Relaxed structures: Cmcm V2B3(010) on Pm-3m Ba3SnO(110)

9 cells of V2B3(010) on 2 of Ba3SnO(110), with [103] along [1-11]; the film is strained by +4.0% and −0.3% in the plane and −0.5% along its normal. The learned potential PET-MAD placed the film on the substrate, for up to three pairs of terminations. DFT then relaxed up to 6 Å on each side of the interface, with the rest of the substrate held and the rest of the film rigid, and the same atoms of each slab alone.

The interface (108 B, 18 Ba, 6 O, 6 Sn and 72 V atoms), relaxed in r2SCAN+rVV10:
210
Lattice="5.4378 7.6901 0 -5.4378 7.6901 0 0 0 43.2" pbc="T T F"
Ba -2.723 6.254 6.918
Ba 2.715 6.254 6.918
Ba -0.005 3.695 8.267
Ba -0.005 11.385 8.267
O -2.721 4.202 8.364
O 2.717 4.202 8.364
Sn -0.002 7.58 8.583
Sn -0.002 15.27 8.583
Ba -2.719 9.461 10.134
Ba 2.719 9.461 10.134
Ba -2.719 5.558 10.55
Ba 2.719 5.558 10.55
Ba 0 0 12.258
Sn 0 3.845 12.258
O -2.719 7.69 12.258
Ba 0 7.69 12.258
O 2.719 7.69 12.258
Sn 0 11.535 12.258
Ba -2.601 9.727 14.104
Ba -3.138 5.634 14.199
Ba 2.654 5.672 14.287
Ba 2.994 9.695 14.31
O 2.227 11.498 15.812
O -1.917 11.661 15.86
Ba 0.145 10.29 16.838
Ba -0.468 13.948 17.232
Ba 1.589 3.46 17.321
Ba -1.533 4.964 17.338
Sn 1.511 7.165 17.999
Sn -2.734 8.037 18.043
V -0.592 7.637 19.909
V 1.875 9.307 19.948
V 1.218 5.109 19.998
V -3.055 5.93 19.971
V 3.582 6.788 19.991
V -4.814 8.511 19.962
V -2.366 10.175 19.979
V 0.014 11.906 20.001
V -1.189 3.343 20.052
B 0.933 2.946 20.51
B -0.909 5.502 20.506
B -0.262 9.755 20.512
B 2.128 11.474 20.516
B -2.099 12.332 20.529
B 0.284 14.063 20.498
B 1.515 7.217 20.613
B -2.71 8.06 20.603
B 3.957 8.898 20.553
B -0.272 2.08 21.481
B 2.135 3.787 21.467
B -2.108 4.647 21.47
B 0.291 6.355 21.469
B -3.939 7.206 21.462
B 2.737 8.072 21.487
B -1.478 8.916 21.466
B 0.936 10.609 21.454
B -0.897 13.193 21.464
V 0.02 4.22 22.385
V 2.43 5.925 22.381
V -1.8 6.779 22.368
V 4.849 7.633 22.395
V 0.617 8.488 22.374
V -3.612 9.351 22.367
V 3.044 10.199 22.382
V -1.179 11.044 22.377
V 1.217 12.763 22.377
B -0.279 2.079 23.214
B 2.135 3.788 23.207
B -2.104 4.649 23.207
B 0.308 6.358 23.209
B -3.915 7.207 23.205
B 2.734 8.066 23.218
B -1.491 8.915 23.206
B 0.927 10.622 23.201
B -0.893 13.191 23.206
B 0.926 2.937 24.071
B -0.895 5.502 24.07
B 1.522 7.209 24.069
B -2.704 8.063 24.065
B 3.945 8.919 24.072
B -0.284 9.77 24.067
B 2.128 11.481 24.067
B -2.097 12.333 24.068
B 0.317 14.042 24.07
V -1.193 3.364 24.921
V 1.224 5.073 24.921
V -3.006 5.927 24.921
V 3.64 6.782 24.921
V -0.589 7.636 24.921
V -4.818 8.491 24.921
V 1.828 9.345 24.921
V -2.401 10.2 24.921
V 0.015 11.909 24.921
B 0.922 2.938 25.785
B -0.891 5.501 25.785
B 1.526 7.21 25.785
B -2.704 8.064 25.785
B 3.943 8.919 25.785
B -0.287 9.773 25.785
B 2.13 11.482 25.785
B -2.099 12.337 25.785
B 0.317 14.046 25.785
B -0.287 2.084 26.728
B 2.13 3.793 26.728
B -2.1 4.647 26.728
B 0.317 6.356 26.728
B -3.912 7.211 26.728
B 2.734 8.065 26.728
B -1.496 8.92 26.728
B 0.921 10.629 26.728
B -0.891 13.192 26.728
V 0.015 4.219 27.36
V 2.432 5.928 27.36
V -1.798 6.783 27.36
V 4.849 7.637 27.36
V 0.619 8.492 27.36
V -3.61 9.346 27.36
V 3.036 10.2 27.36
V -1.193 11.055 27.36
V 1.223 12.764 27.36
V -0.288 2.083 29.021
V 2.129 3.792 29.021
V -2.101 4.647 29.021
V 0.316 6.355 29.021
V -3.913 7.21 29.021
V 2.733 8.064 29.021
V -1.497 8.919 29.021
V 0.92 10.628 29.021
V -0.892 13.191 29.021
B 0.015 4.219 29.653
B 2.431 5.928 29.653
B -1.798 6.783 29.653
B 4.848 7.637 29.653
B 0.619 8.491 29.653
B -3.611 9.346 29.653
B 3.035 10.2 29.653
B -1.194 11.055 29.653
B 1.223 12.764 29.653
B -1.194 3.365 30.596
B 1.223 5.074 30.596
B -3.007 5.928 30.596
B 3.64 6.782 30.596
B -0.59 7.637 30.596
B -4.819 8.491 30.596
B 1.827 9.346 30.596
B -2.402 10.2 30.596
B 0.014 11.909 30.596
V 0.921 2.937 31.46
V -0.891 5.5 31.46
V 1.525 7.209 31.46
V -2.704 8.063 31.46
V 3.942 8.918 31.46
V -0.287 9.772 31.46
V 2.129 11.481 31.46
V -2.1 12.336 31.46
V 0.317 14.045 31.46
B -1.193 3.365 32.315
B 1.223 5.074 32.315
B -3.006 5.928 32.315
B 3.64 6.783 32.315
B -0.589 7.637 32.315
B -4.819 8.492 32.315
B 1.828 9.346 32.315
B -2.402 10.201 32.315
B 0.015 11.91 32.315
B 0.015 4.219 33.169
B 2.432 5.928 33.169
B -1.797 6.783 33.169
B 4.849 7.637 33.169
B 0.62 8.491 33.169
B -3.61 9.346 33.169
B 3.036 10.2 33.169
B -1.193 11.055 33.169
B 1.224 12.764 33.169
V -0.286 2.083 33.992
V 2.131 3.792 33.992
V -2.099 4.646 33.992
V 0.318 6.355 33.992
V -3.911 7.21 33.992
V 2.735 8.064 33.992
V -1.495 8.918 33.992
V 0.922 10.627 33.992
V -0.89 13.191 33.992
B 0.016 4.221 34.892
B 2.433 5.929 34.892
B -1.796 6.784 34.892
B 4.85 7.638 34.892
B 0.621 8.493 34.892
B -3.609 9.347 34.892
B 3.037 10.202 34.892
B -1.192 11.056 34.892
B 1.225 12.765 34.892
B -1.19 3.365 35.861
B 1.227 5.074 35.861
B -3.003 5.929 35.861
B 3.643 6.783 35.861
B -0.586 7.637 35.861
B -4.815 8.492 35.861
B 1.831 9.346 35.861
B -2.398 10.201 35.861
B 0.018 11.91 35.861
V 0.924 2.94 36.337
V -0.889 5.504 36.337
V 1.528 7.213 36.337
V -2.702 8.067 36.337
V 3.945 8.922 36.337
V -0.285 9.776 36.337
V 2.132 11.485 36.337
V -2.097 12.339 36.337
V 0.319 14.048 36.337

The strained slab of Cmcm V2B3(010) alone (108 B and 72 V atoms), relaxed in r2SCAN+rVV10:
180
Lattice="5.4378 7.6901 0 -5.4378 7.6901 0 0 0 30.24" pbc="T T F"
V -1.165 3.394 6.927
V 1.252 5.103 6.927
V -2.978 5.958 6.927
V 3.669 6.812 6.927
V -0.561 7.667 6.927
V -4.79 8.521 6.927
V 1.856 9.375 6.927
V -2.373 10.23 6.927
V 0.043 11.939 6.927
B 0.95 2.967 7.452
B -0.863 5.53 7.452
B 1.554 7.239 7.452
B -2.675 8.094 7.452
B 3.971 8.948 7.452
B -0.259 9.803 7.452
B 2.158 11.512 7.452
B -2.071 12.366 7.452
B 0.346 14.075 7.452
B -0.259 2.112 8.392
B 2.158 3.821 8.392
B -2.071 4.676 8.392
B 0.345 6.385 8.392
B -3.884 7.239 8.392
B 2.762 8.094 8.392
B -1.467 8.948 8.392
B 0.95 10.657 8.392
B -0.863 13.22 8.392
V 0.043 4.248 9.306
V 2.46 5.957 9.306
V -1.769 6.812 9.306
V 4.877 7.666 9.306
V 0.648 8.521 9.306
V -3.582 9.375 9.306
V 3.064 10.23 9.306
V -1.165 11.084 9.306
V 1.252 12.793 9.306
B -0.259 2.112 10.135
B 2.158 3.821 10.135
B -2.071 4.676 10.135
B 0.345 6.385 10.135
B -3.884 7.239 10.135
B 2.762 8.094 10.135
B -1.467 8.948 10.135
B 0.95 10.657 10.135
B -0.863 13.22 10.135
B 0.95 2.967 10.994
B -0.863 5.53 10.994
B 1.554 7.239 10.994
B -2.676 8.094 10.994
B 3.971 8.948 10.994
B -0.259 9.803 10.994
B 2.158 11.511 10.994
B -2.071 12.366 10.994
B 0.345 14.075 10.994
V -1.165 3.394 11.848
V 1.252 5.103 11.848
V -2.978 5.957 11.848
V 3.668 6.812 11.848
V -0.561 7.666 11.848
V -4.79 8.521 11.848
V 1.856 9.375 11.848
V -2.373 10.229 11.848
V 0.043 11.938 11.848
B 0.95 2.967 12.712
B -0.863 5.531 12.712
B 1.554 7.24 12.712
B -2.676 8.094 12.712
B 3.971 8.949 12.712
B -0.259 9.803 12.712
B 2.158 11.512 12.712
B -2.071 12.367 12.712
B 0.345 14.075 12.712
B -0.259 2.114 13.655
B 2.158 3.823 13.655
B -2.072 4.677 13.655
B 0.345 6.386 13.655
B -3.884 7.24 13.655
B 2.762 8.095 13.655
B -1.468 8.949 13.655
B 0.949 10.658 13.655
B -0.863 13.222 13.655
V 0.043 4.249 14.287
V 2.46 5.958 14.287
V -1.77 6.813 14.287
V 4.877 7.667 14.287
V 0.647 8.521 14.287
V -3.582 9.376 14.287
V 3.064 10.23 14.287
V -1.165 11.085 14.287
V 1.251 12.794 14.287
V -0.26 2.113 15.948
V 2.157 3.822 15.948
V -2.073 4.676 15.948
V 0.344 6.385 15.948
V -3.885 7.24 15.948
V 2.761 8.094 15.948
V -1.469 8.949 15.948
V 0.948 10.658 15.948
V -0.864 13.221 15.948
B 0.043 4.249 16.58
B 2.459 5.958 16.58
B -1.77 6.812 16.58
B 4.876 7.667 16.58
B 0.647 8.521 16.58
B -3.583 9.376 16.58
B 3.063 10.23 16.58
B -1.166 11.085 16.58
B 1.251 12.793 16.58
B -1.166 3.394 17.523
B 1.251 5.103 17.523
B -2.979 5.958 17.523
B 3.668 6.812 17.523
B -0.562 7.667 17.523
B -4.791 8.521 17.523
B 1.855 9.376 17.523
B -2.374 10.23 17.523
B 0.042 11.939 17.523
V 0.949 2.966 18.387
V -0.863 5.53 18.387
V 1.553 7.239 18.387
V -2.676 8.093 18.387
V 3.97 8.948 18.387
V -0.259 9.802 18.387
V 2.157 11.511 18.387
V -2.072 12.366 18.387
V 0.345 14.074 18.387
B -1.165 3.395 19.242
B 1.251 5.104 19.242
B -2.978 5.958 19.242
B 3.668 6.813 19.242
B -0.561 7.667 19.242
B -4.791 8.522 19.242
B 1.856 9.376 19.242
B -2.374 10.23 19.242
B 0.043 11.939 19.242
B 0.043 4.249 20.096
B 2.46 5.958 20.096
B -1.769 6.812 20.096
B 4.877 7.667 20.096
B 0.648 8.521 20.096
B -3.582 9.376 20.096
B 3.064 10.23 20.096
B -1.165 11.085 20.096
B 1.252 12.794 20.096
V -0.258 2.113 20.919
V 2.159 3.821 20.919
V -2.071 4.676 20.919
V 0.346 6.385 20.919
V -3.883 7.239 20.919
V 2.763 8.094 20.919
V -1.467 8.948 20.919
V 0.95 10.657 20.919
V -0.862 13.22 20.919
B 0.044 4.25 21.819
B 2.461 5.959 21.819
B -1.768 6.814 21.819
B 4.878 7.668 21.819
B 0.649 8.523 21.819
B -3.581 9.377 21.819
B 3.065 10.232 21.819
B -1.164 11.086 21.819
B 1.253 12.795 21.819
B -1.162 3.395 22.788
B 1.255 5.104 22.788
B -2.975 5.958 22.788
B 3.671 6.813 22.788
B -0.558 7.667 22.788
B -4.787 8.522 22.788
B 1.859 9.376 22.788
B -2.37 10.231 22.788
B 0.046 11.94 22.788
V 0.952 2.97 23.265
V -0.861 5.534 23.265
V 1.556 7.242 23.265
V -2.674 8.097 23.265
V 3.973 8.951 23.265
V -0.257 9.806 23.265
V 2.16 11.515 23.265
V -2.069 12.369 23.265
V 0.347 14.078 23.265
